Relaxed surfaces of TeWO6 (R-3)

Miller indices refer to the conventional cell with roughly a = 5.0 Å, c = 13.2 Å. A slab's termination, or an adsorbate's site, needn't be the most stable one. Unless it was free, the lattice is the bulk crystal's, which may come from another functional.

A (01-12) slab (18 O, 3 Te and 3 W atoms), relaxed in r2SCAN:
24
Lattice="5.0699 0 0 0 5.261 0 0 0 25.6816" pbc="T T F"
O 3.053 2.956 7.391
O 1.324 4.538 8.607
O 0.907 1.863 8.655
W 2.461 2.999 8.98
Te 5.051 0.377 9.348
O 3.495 1.417 9.522
O 3.94 4.149 9.563
O 0.664 0.472 11.035
O 2.032 3.082 11.016
O 3.555 4.786 12.442
O 4.09 2.118 12.456
W 0 0.563 12.841
Te 2.535 3.194 12.841
O 1.515 1.601 13.24
O 0.98 4.269 13.225
O 4.406 0.655 14.646
O 3.037 3.305 14.666
O 1.13 2.238 16.119
O 1.575 4.971 16.16
Te 0.018 0.749 16.334
W 2.609 3.388 16.702
O 4.163 4.524 17.027
O 3.746 1.849 17.075
O 2.017 3.431 18.29

A (01-12) slab (18 O, 3 Te and 3 W atoms), relaxed in r2SCAN with the first 8 atoms held:
24
Lattice="5.0699 0 0 0 5.261 0 0 0 24.2436" pbc="T T F"
O 4.064 1.752 11.018
O 3.539 4.39 11.025
W 0 0.188 11.399
Te 2.535 2.818 11.399
O 1.531 1.246 11.774
O 1.006 3.884 11.78
O 4.545 0.277 13.222
O 3.06 2.917 13.225
O 2.615 3.503 6.698
O 1.3 1.371 7.309
O 3.738 0.667 7.549
Te 0.36 5.072 7.715
W 2.949 2.367 7.95
O 4.464 3.09 8.525
O 2.007 2.73 9.539
O 0.566 0.103 9.563
O 1.008 1.981 14.614
O 1.559 4.615 14.643
Te 0.022 0.41 15.052
W 2.48 3.051 15.288
O 3.542 1.46 15.426
O 4.078 4.094 15.425
O 0.457 0.505 16.859
O 1.959 3.113 16.902

A (10-11) slab (36 O, 6 Te and 6 W atoms), relaxed in r2SCAN:
48
Lattice="5.261 0 0 -0.3753 8.8851 0 0 0 27.2305" pbc="T T F"
Te 0.011 0.096 7.709
O 5.068 3.301 7.752
O 3.302 8.043 7.915
O 3.747 2.827 8.226
O 0.734 7.592 8.291
O 2.395 5.615 8.914
O 0.117 1.063 9.265
W 2.289 7.227 9.434
W 5.091 3.034 9.624
O 2.619 0.385 10.048
O 4.998 4.838 10.032
O 1.48 2.818 10.443
O 3.861 7.226 10.506
O 1.179 6.941 10.943
O 4 2.518 10.991
Te 2.431 1.488 11.501
Te 4.892 6.03 11.551
O 0.819 0.704 12.124
O 3.326 5.124 12.145
O 3.487 0.369 12.622
O 0.698 4.82 12.554
O 2.324 2.763 12.959
O 4.789 7.187 13.032
W 5.073 0.103 13.615
W 2.255 4.546 13.615
O 4.983 1.905 14.198
O 2.187 6.328 14.271
O 1.023 8.723 14.608
O 3.812 4.271 14.676
O 1.184 3.967 15.086
O 3.692 8.387 15.107
Te 4.88 3.061 15.679
Te 2.079 7.603 15.73
O 0.51 6.573 16.239
O 3.331 2.151 16.287
O 0.649 1.865 16.725
O 3.031 6.274 16.788
O 4.773 4.254 17.199
O 1.891 8.707 17.182
W 4.68 6.057 17.607
W 2.222 1.864 17.796
O 4.394 8.028 17.966
O 2.115 3.476 18.317
O 3.776 1.5 18.939
O 0.764 6.264 19.005
O 1.208 1.049 19.316
Te 4.875 0.11 19.522
O 4.704 5.791 19.478

A (10-10) slab (42 O, 7 Te and 7 W atoms), relaxed in r2SCAN:
56
Lattice="5.0699 0 0 0 13.1147 0 0 0 24.0765" pbc="T T F"
O 2.041 9.32 6.342
O 2.947 2.503 6.501
O 0.738 5.612 7.739
O 0.841 1.056 7.793
O 4.109 7.611 7.763
O 4.455 11.924 7.758
Te 2.652 8.721 7.884
W 2.338 2.034 8.008
O 3.523 1.109 8.958
O 1.908 3.477 9.043
O 1.469 7.846 8.982
W 0.062 6.443 9.058
O 3.21 9.939 9.141
Te 5.029 12.909 9.117
O 3.571 5.424 9.34
O 1.641 12.075 9.426
O 1.04 5.549 10.414
O 0.487 1.106 10.527
O 4.079 12.023 10.527
Te 2.552 4.418 10.595
O 4.526 7.695 10.593
W 2.527 10.94 10.675
O 4.021 3.237 10.815
O 0.984 9.898 10.832
O 1.515 3.28 11.717
O 3.476 9.813 11.81
W 0 2.186 12.038
O 3.2 5.46 12.001
Te 0 8.743 12.038
O 1.87 12.027 12.075
O 1.594 7.674 12.266
O 3.555 1.092 12.36
O 4.086 7.588 13.245
O 1.049 1.135 13.262
W 2.543 6.546 13.401
O 4.583 3.265 13.55
O 0.991 5.463 13.55
O 0.544 9.791 13.483
Te 2.518 13.068 13.482
O 4.03 11.937 13.663
O 3.429 5.411 14.651
O 1.499 12.062 14.737
O 1.86 7.547 14.936
O 3.162 0.895 15.034
Te 0.041 4.577 14.96
W 5.008 11.043 15.018
O 1.547 3.262 15.119
O 3.6 9.64 15.095
W 2.732 2.337 16.069
Te 2.418 8.766 16.192
O 4.229 3.315 16.284
O 0.615 5.562 16.319
O 0.961 9.875 16.314
O 4.332 11.874 16.337
O 2.123 1.869 17.575
O 3.029 8.166 17.735

A (11-20) slab (30 O, 5 Te and 5 W atoms), relaxed in r2SCAN:
40
Lattice="5.261 0 0 0.3753 7.2967 0 0 0 26.8917" pbc="T T F"
O 0.301 3.155 6.932
O 4.49 0.525 6.976
O 0.385 5.488 8.036
Te 0.006 0.066 8.501
W 5.376 3.679 8.526
O 0.196 1.859 9.219
O 3.648 3.943 9.182
O 2.091 6.998 9.278
O 1.261 4.064 10.003
O 4.606 6.897 10.006
O 2.755 1.817 10.446
W 2.63 0.008 10.933
Te 2.824 3.649 10.922
O 2.94 5.474 11.431
O 1.04 0.354 11.887
O 4.441 3.306 11.856
O 3.666 0.373 12.49
O 1.781 3.282 12.486
O 0.283 5.471 12.943
Te 0 0 13.446
W 0.188 3.648 13.446
O 5.354 1.826 13.949
O 3.856 4.015 14.406
O 1.97 6.924 14.402
O 1.196 3.991 15.036
O 4.596 6.943 15.005
O 2.696 1.822 15.46
Te 2.812 3.648 15.97
W 3.006 7.289 15.959
O 2.881 5.48 16.446
O 1.031 0.4 16.885
O 4.375 3.233 16.888
O 3.546 0.299 17.613
O 1.988 3.354 17.71
O 5.44 5.437 17.672
W 0.261 3.617 18.366
Te 5.631 7.23 18.391
O 5.252 1.809 18.856
O 1.147 6.772 19.916
O 5.336 4.142 19.96
